Relaxed structures: Sc2NiC4

In Sc2NiC4, every C atom was replaced by B or Si. Each began in the structure of Sc2NiC4, and the atoms and the lattice relaxed within its symmetry.

Sc2NiC4 (Ibam), relaxed in r2SCAN (VASP):
{"group": "Ibam", "cell": {"a": 7.292, "b": 8.948, "c": 4.792}, "sites": [["C", "8j", 0.1454, 0.3696, 0], ["C", "8j", 0.1796, 0.0868, 0.5], ["Ni", "4a", 0, 0, 0.25], ["Sc", "8j", 0.1564, 0.3562, 0.5]]}

Sc2NiC4 (Ibam), relaxed in PBEsol (VASP):
{"group": "Ibam", "cell": {"a": 7.271, "b": 8.825, "c": 4.749}, "sites": [["C", "8j", 0.1438, 0.3693, 0], ["C", "8j", 0.1802, 0.086, 0.5], ["Ni", "4a", 0, 0, 0.25], ["Sc", "8j", 0.1564, 0.3557, 0.5]]}

Sc2NiB4 (Ibam), unstable to distortion according to a learned potential, relaxed in PBEsol (VASP):
{"group": "Ibam", "cell": {"a": 7.484, "b": 9.653, "c": 4.775}, "sites": [["B", "8j", 0.1326, 0.3566, 0], ["B", "8j", 0.1674, 0.0962, 0.5], ["Ni", "4a", 0, 0, 0.25], ["Sc", "8j", 0.1831, 0.3674, 0.5]]}

Sc2NiSi4 (Ibam), unstable to distortion according to a learned potential, relaxed in PBEsol (VASP):
{"group": "Ibam", "cell": {"a": 8.238, "b": 10.658, "c": 5.194}, "sites": [["Ni", "4a", 0, 0, 0.25], ["Sc", "8j", 0.2432, 0.1253, 0], ["Si", "8j", 0.0669, 0.3941, 0], ["Si", "8j", 0.1452, 0.1356, 0.5]]}

Sc2NiB4 (Ibam), held on the lattice of Sc2NiC4, relaxed in r2SCAN (VASP):
{"group": "Ibam", "cell": {"a": 7.292, "b": 8.948, "c": 4.791}, "sites": [["B", "8j", 0.1333, 0.3523, 0], ["B", "8j", 0.1645, 0.1012, 0.5], ["Ni", "4a", 0, 0, 0.25], ["Sc", "8j", 0.1783, 0.3699, 0.5]]}

Sc2NiB4 (Ibam), held on the lattice of Sc2NiC4, relaxed in PBEsol (VASP):
{"group": "Ibam", "cell": {"a": 7.271, "b": 8.825, "c": 4.749}, "sites": [["B", "8j", 0.1302, 0.3474, 0], ["B", "8j", 0.164, 0.1062, 0.5], ["Ni", "4a", 0, 0, 0.25], ["Sc", "8j", 0.1796, 0.3737, 0.5]]}
